Relaxed crystal structures

NaGe10MoTe8Se4 (P3m1), relaxed in r2SCAN+rVV10:
{"group": "P3m1", "cell": {"a": 8.226, "c": 10.495}, "sites": [["Ge", "1a", 0, 0, 0], ["Ge", "3d", 0.4993, 0.5007, 0.0067], ["Te", "1b", "1/3", "2/3", 0.2102], ["Te", "3d", 0.8285, 0.1715, 0.2153], ["Mo", "1c", "2/3", "1/3", 0.3746], ["Ge", "3d", 0.1638, 0.8362, 0.3491], ["Se", "1a", 0, 0, 0.5423], ["Se", "3d", 0.5189, 0.4811, 0.5272], ["Na", "1b", "1/3", "2/3", 0.6403], ["Ge", "3d", 0.8307, 0.1693, 0.6591], ["Te", "1c", "2/3", "1/3", 0.8653], ["Te", "3d", 0.1684, 0.8316, 0.8618]]}

Ge11MoTe8Se4 (P3m1), relaxed in r2SCAN+rVV10:
{"group": "P3m1", "cell": {"a": 8.226, "c": 10.286}, "sites": [["Ge", "1a", 0, 0, 0], ["Ge", "1b", "1/3", "2/3", 0.3305], ["Ge", "3d", 0.1673, 0.8327, 0.666], ["Ge", "3d", 0.5008, 0.4992, 0.9726], ["Ge", "3d", 0.8329, 0.1671, 0.3203], ["Mo", "1c", "2/3", "1/3", 0.6889], ["Te", "1a", 0, 0, 0.5211], ["Te", "1c", "2/3", "1/3", 0.1745], ["Te", "3d", 0.1655, 0.8345, 0.1711], ["Te", "3d", 0.5036, 0.4964, 0.5248], ["Se", "1b", "1/3", "2/3", 0.8517], ["Se", "3d", 0.8198, 0.1802, 0.8415]]}

NaGe10MoTe8Se4 (P3m1), relaxed in HSEsol:
{"group": "P3m1", "cell": {"a": 8.121, "c": 10.485}, "sites": [["Mo", "1a", 0, 0, 0.0314], ["Ge", "3d", 0.4995, 0.5005, 0.0008], ["Te", "1b", "1/3", "2/3", 0.2064], ["Te", "3d", 0.8424, 0.1576, 0.1924], ["Na", "1c", "2/3", "1/3", 0.3726], ["Ge", "3d", 0.1654, 0.8346, 0.3447], ["Se", "1a", 0, 0, 0.5404], ["Se", "3d", 0.4989, 0.5011, 0.5417], ["Ge", "1b", "1/3", "2/3", 0.6624], ["Ge", "3d", 0.8352, 0.1648, 0.6615], ["Te", "1c", "2/3", "1/3", 0.8606], ["Te", "3d", 0.1601, 0.8399, 0.8694]]}

CuGe10MoTe8Se4 (P3m1), relaxed in r2SCAN+rVV10:
{"group": "P3m1", "cell": {"a": 8.15, "c": 10.557}, "sites": [["Mo", "1a", 0, 0, 0.0347], ["Ge", "3d", 0.4962, 0.5038, -0.0026], ["Te", "1b", "1/3", "2/3", 0.2054], ["Te", "3d", 0.8436, 0.1564, 0.204], ["Cu", "1c", "2/3", "1/3", 0.137], ["Ge", "3d", 0.1707, 0.8293, 0.354], ["Se", "1a", 0, 0, 0.5385], ["Se", "3d", 0.499, 0.501, 0.5348], ["Ge", "1b", "1/3", "2/3", 0.6565], ["Ge", "3d", 0.8332, 0.1668, 0.6551], ["Te", "1c", "2/3", "1/3", 0.8566], ["Te", "3d", 0.1584, 0.8416, 0.8667]]}

LiGe10MoTe8Se4 (P3m1), relaxed in r2SCAN+rVV10:
{"group": "P3m1", "cell": {"a": 8.154, "c": 10.433}, "sites": [["Mo", "1a", 0, 0, 0.0336], ["Ge", "3d", 0.4997, 0.5003, 0.0023], ["Te", "1b", "1/3", "2/3", 0.2052], ["Te", "3d", 0.8384, 0.1616, 0.1971], ["Li", "1c", "2/3", "1/3", 0.3716], ["Ge", "3d", 0.1657, 0.8343, 0.347], ["Se", "1a", 0, 0, 0.5378], ["Se", "3d", 0.5023, 0.4977, 0.5341], ["Ge", "1b", "1/3", "2/3", 0.6552], ["Ge", "3d", 0.8343, 0.1657, 0.6599], ["Te", "1c", "2/3", "1/3", 0.8581], ["Te", "3d", 0.1603, 0.8397, 0.8681]]}

LiGe10MoTe8Se4 (P3m1), relaxed in r2SCAN+rVV10:
{"group": "P3m1", "cell": {"a": 8.17, "c": 20.893}, "sites": [["Mo", "1a", 0, 0, 0.0147], ["Ge", "3d", 0.4986, 0.5014, 0.0014], ["Te", "1b", "1/3", "2/3", 0.1031], ["Te", "3d", 0.839, 0.161, 0.0978], ["Li", "1c", "2/3", "1/3", 0.1833], ["Ge", "3d", 0.1647, 0.8353, 0.1726], ["Se", "1a", 0, 0, 0.2695], ["Se", "3d", 0.504, 0.496, 0.2664], ["Ge", "1b", "1/3", "2/3", 0.3257], ["Ge", "3d", 0.8325, 0.1675, 0.3287], ["Te", "1c", "2/3", "1/3", 0.431], ["Te", "3d", 0.1671, 0.8329, 0.4302], ["Ge", "1a", 0, 0, 0.5008], ["Ge", "3d", 0.5002, 0.4998, 0.5034], ["Te", "1b", "1/3", "2/3", 0.6048], ["Te", "3d", 0.8273, 0.1727, 0.6092], ["Mo", "1c", "2/3", "1/3", 0.6902], ["Ge", "3d", 0.1647, 0.8353, 0.6763], ["Se", "1a", 0, 0, 0.7707], ["Se", "3d", 0.5145, 0.4855, 0.7669], ["Li", "1b", "1/3", "2/3", 0.8093], ["Ge", "3d", 0.833, 0.167, 0.8319], ["Te", "1c", "2/3", "1/3", 0.9309], ["Te", "3d", 0.1618, 0.8382, 0.9338]]}

Ge11TcTe8Se4 (P3m1), relaxed in r2SCAN+rVV10:
{"group": "P3m1", "cell": {"a": 8.1, "c": 10.526}, "sites": [["Tc", "1a", 0, 0, 0.0174], ["Ge", "3d", 0.4991, 0.5009, -0.0018], ["Te", "1b", "1/3", "2/3", 0.2064], ["Te", "3d", 0.843, 0.157, 0.1941], ["Ge", "1c", "2/3", "1/3", 0.3268], ["Ge", "3d", 0.1678, 0.8322, 0.3502], ["Se", "1a", 0, 0, 0.5383], ["Se", "3d", 0.4988, 0.5012, 0.5341], ["Ge", "1b", "1/3", "2/3", 0.6555], ["Ge", "3d", 0.8346, 0.1654, 0.6585], ["Te", "1c", "2/3", "1/3", 0.8573], ["Te", "3d", 0.1566, 0.8434, 0.872]]}

LiGe10MoTe8Se4 (Cm), relaxed in r2SCAN+rVV10:
{"group": "Cm", "cell": {"a": 14.109, "b": 8.193, "c": 20.903, "beta": 90.31}, "sites": [["Ge", "2a", 0, 0, 0.004], ["Ge", "2a", 0.501, 0, 0.0046], ["Ge", "4b", 0.25, 0.2501, 0.005], ["Te", "2a", 0.3329, 0, 0.1062], ["Te", "2a", 0.8279, 0, 0.1119], ["Te", "4b", 0.5867, 0.2386, 0.1122], ["Mo", "2a", 0.6703, 0, 0.1955], ["Ge", "2a", 0.1659, 0, 0.1763], ["Ge", "4b", 0.4176, 0.2539, 0.1789], ["Se", "2a", 0.9875, 0, 0.2752], ["Se", "2a", 0.5151, 0, 0.2679], ["Se", "4b", 0.743, 0.2285, 0.2718], ["Li", "2a", 0.3341, 0, 0.3095], ["Mo", "2a", 0.8251, 0, 0.3414], ["Ge", "4b", 0.5803, 0.2518, 0.3321], ["Te", "2a", 0.6667, 0, 0.4275], ["Te", "2a", 0.1679, 0, 0.428], ["Te", "4b", 0.9084, 0.2425, 0.4237], ["Ge", "2a", -0.0025, 0, 0.4962], ["Li", "2a", 0.493, 0, 0.5008], ["Ge", "4b", 0.2478, 0.251, 0.5008], ["Te", "2a", 0.3335, 0, 0.6004], ["Te", "2a", 0.8317, 0, 0.6021], ["Te", "4b", 0.5801, 0.2468, 0.5999], ["Ge", "2a", 0.665, 0, 0.6734], ["Ge", "2a", 0.1644, 0, 0.671], ["Ge", "4b", 0.4155, 0.2504, 0.674], ["Se", "2a", -0.001, 0, 0.7692], ["Se", "2a", 0.4987, 0, 0.7696], ["Se", "4b", 0.7489, 0.25, 0.769], ["Ge", "2a", 0.3325, 0, 0.8291], ["Ge", "2a", 0.8329, 0, 0.8297], ["Ge", "4b", 0.5833, 0.2496, 0.8296], ["Te", "2a", 0.6663, 0, 0.9321], ["Te", "2a", 0.1659, 0, 0.9327], ["Te", "4b", 0.4162, 0.2506, 0.9327]]}
